Relaxed surfaces of PoS26Be27 (R3m)

Miller indices refer to the conventional cell with roughly a = 10.4 Å, c = 25.5 Å. A slab's termination, or an adsorbate's site, needn't be the most stable one. Unless it was free, the lattice is the bulk crystal's, which may come from another functional.

A (10-14) slab (54 Be, 2 Po and 52 S atoms), relaxed in r2SCAN with the first 36 atoms held:
108
Lattice="10.4595 0 0 0 14.7707 0 0 0 23.3423" pbc="T T F"
S 0 4.872 10.729
S 3.491 4.887 10.74
S 6.969 4.887 10.74
Be 5.23 8.383 10.711
Be 1.652 8.503 10.718
Be 8.808 8.503 10.718
S 0 9.81 10.731
S 3.515 9.822 10.723
S 6.944 9.822 10.723
Be 5.23 11.012 10.694
Be 1.844 13.433 10.736
Be 8.615 13.433 10.736
Be 5.23 13.628 10.711
S 3.517 14.741 10.731
S 6.943 14.741 10.731
Be 1.795 3.637 10.789
Be 8.664 3.637 10.789
Be 5.23 3.669 10.754
Po 0 0.134 10.978
Be 0 6.163 12.365
S 5.23 12.227 12.42
Be 3.473 1.262 12.461
Be 6.987 1.262 12.461
S 5.23 2.424 12.474
S 1.806 2.455 12.462
S 8.653 2.455 12.462
Be 3.508 6.092 12.468
Be 6.951 6.092 12.468
S 1.746 7.338 12.471
S 5.23 7.339 12.475
S 8.714 7.338 12.471
Be 0 11.038 12.492
Be 3.386 11.017 12.55
Be 7.073 11.017 12.55
S 1.751 12.24 12.491
S 8.708 12.24 12.491
S 0 0.026 7.125
S 3.439 9.824 7.095
S 7.02 9.824 7.095
S 0 4.964 7.247
S 3.499 4.979 7.228
S 6.96 4.979 7.228
S 0 9.882 7.221
S 3.474 0.012 7.251
S 6.985 0.012 7.251
Be 1.767 9.002 7.61
Be 8.693 9.002 7.61
Be 5.23 4.049 7.69
Be 1.772 4.058 7.684
Be 8.687 4.058 7.684
Be 1.701 13.853 7.697
Be 5.23 13.909 7.664
Be 8.759 13.853 7.697
Be 3.379 11.043 8.562
Be 7.08 11.043 8.562
Be 0 1.295 8.801
Be 3.482 1.245 8.936
Be 6.978 1.245 8.936
Be 0 6.177 8.935
Be 3.557 6.188 8.947
Be 6.902 6.188 8.947
Be 0 11.054 8.885
S 5.23 2.449 9.018
S 1.763 2.478 8.982
S 8.696 2.478 8.982
S 1.751 7.374 9.005
S 5.23 7.353 9.012
S 8.709 7.374 9.005
S 5.23 12.225 8.974
S 1.749 12.265 9.001
S 8.711 12.265 9.001
Be 1.878 3.645 14.028
Be 8.582 3.645 14.028
Be 5.23 3.651 14.202
Be 1.725 8.562 14.216
Be 5.23 8.567 14.205
Be 8.735 8.562 14.216
S 3.486 9.748 14.216
S 6.974 9.748 14.216
S 0 9.782 14.204
S 3.464 14.697 14.22
S 6.995 14.697 14.22
S 0 4.827 14.277
S 3.502 4.899 14.253
S 6.958 4.899 14.253
Be 1.721 13.384 14.308
Be 8.738 13.384 14.308
S 0 14.493 14.328
Be 5.23 13.565 14.37
Be 0 1.187 15.519
Be 3.562 1.493 15.456
Be 6.898 1.493 15.456
Be 0 6.513 15.507
Be 3.353 6.364 15.646
Be 7.107 6.364 15.646
Be 0 11.3 15.574
Be 3.483 11.282 15.553
Be 6.977 11.282 15.553
Be 0 3.425 15.701
S 1.665 2.373 16.01
S 8.794 2.373 16.01
S 5.23 2.477 15.995
S 1.684 7.403 15.993
S 8.775 7.403 15.993
S 5.23 12.249 15.959
S 1.768 12.187 16.057
S 8.692 12.187 16.057
Po 5.23 7.478 16.642

A (10-11) slab (54 Be, 2 Po and 52 S atoms), relaxed in r2SCAN with the first 54 atoms held:
108
Lattice="10.4294 0 0 -5.1846 9.0494 0 0 0 31.372" pbc="T T F"
S 0.037 1.996 12.088
S 3.508 2.002 12.091
S 6.981 1.999 12.09
S -1.714 4.997 12.067
S 1.781 5.012 12.091
S 5.252 5.011 12.091
S -3.411 8.021 12.092
S 3.531 8.025 12.088
S 0.057 8.052 12.067
Be 0.046 6.018 12.676
Be -5.14 9.024 12.68
Be -1.72 3.004 12.801
Be 1.802 3.01 12.806
Be 5.233 3.012 12.807
Be 3.529 5.989 12.806
Be 1.784 9.048 12.801
Be 3.516 0.037 12.853
Be 6.96 5.98 12.853
S 3.52 0.048 14.903
S 6.997 0.009 14.925
S 1.781 3.001 14.932
S 5.252 3.001 14.93
S 8.715 2.973 14.925
S 3.527 6.012 14.932
S 6.953 5.972 14.903
Po -0.19 6.155 15.032
S -5.141 9.024 14.963
Be 1.926 1.046 15.531
Be 5.295 6.859 15.531
Be 5.198 1.001 15.591
Be 8.652 1.03 15.553
Be 3.529 4 15.616
Be 6.96 4.041 15.591
Be 0.046 3.887 15.686
Be 1.895 7.078 15.686
Be -5.107 9.004 17.05
S 1.764 0.96 17.762
S 5.263 0.971 17.77
S 8.787 0.952 17.756
S 0.057 3.988 17.807
S 3.531 3.998 17.775
S 7.019 4.001 17.77
S 1.813 7.018 17.807
S 5.289 7.042 17.762
S -1.665 7.01 17.851
Be 3.632 2.03 18.52
Be 6.886 2.054 18.537
Be 5.289 4.888 18.52
Be 1.784 5.011 18.503
Be -1.669 5.073 18.521
Be 0.014 7.976 18.521
Be 0.071 2.09 18.562
Be -3.259 7.933 18.584
Be 3.467 7.949 18.562
Be 3.486 1.987 8.273
Be 0.019 6.002 8.776
S 5.134 1.058 9.15
S 3.512 3.882 9.148
S 1.857 1.042 9.172
S 8.717 0.995 9.205
S 0.02 4.047 9.192
S 6.986 4.006 9.171
S -1.665 6.985 9.192
S 1.703 6.968 9.184
S 5.27 7.017 9.206
Be -0.021 1.949 9.854
Be 7.041 2.076 9.862
Be 1.805 4.93 9.95
Be 5.349 5.025 9.872
Be -3.493 7.998 9.883
Be -0.004 8.095 9.945
Be 3.693 8.121 9.911
Be -1.829 4.934 9.973
Be 3.518 2.011 10.19
S 3.53 1.985 20.625
S 7.015 1.976 20.637
S -1.686 4.985 20.644
S 1.795 5.009 20.625
S 5.276 5.012 20.63
S 0.087 8.018 20.65
S 0.053 1.957 20.686
S -3.434 8.036 20.707
S 3.575 8.032 20.69
Be 1.772 2.999 21.243
Be 5.288 3.003 21.247
Be 0.038 5.999 21.218
Be -1.666 9 21.253
Be -1.667 2.988 21.365
Be -3.405 6.023 21.363
Be 3.54 6.032 21.352
Be 1.834 9.008 21.366
Be -5.146 9.017 21.589
S 1.817 3.024 23.449
S 8.738 2.932 23.483
S 5.299 3.009 23.459
S 0.026 5.991 23.518
S 3.519 6.023 23.467
S 6.958 6.029 23.48
S -1.626 9.037 23.463
S 1.82 9 23.484
Be 5.324 0.935 23.573
Be -0.02 3.962 23.611
Be 3.523 4.074 23.565
Be 7.149 4.078 23.564
Be -1.749 6.974 23.615
Be 1.783 7.005 23.597
Be 1.829 1.012 23.829
Po 5.15 8.947 24.213
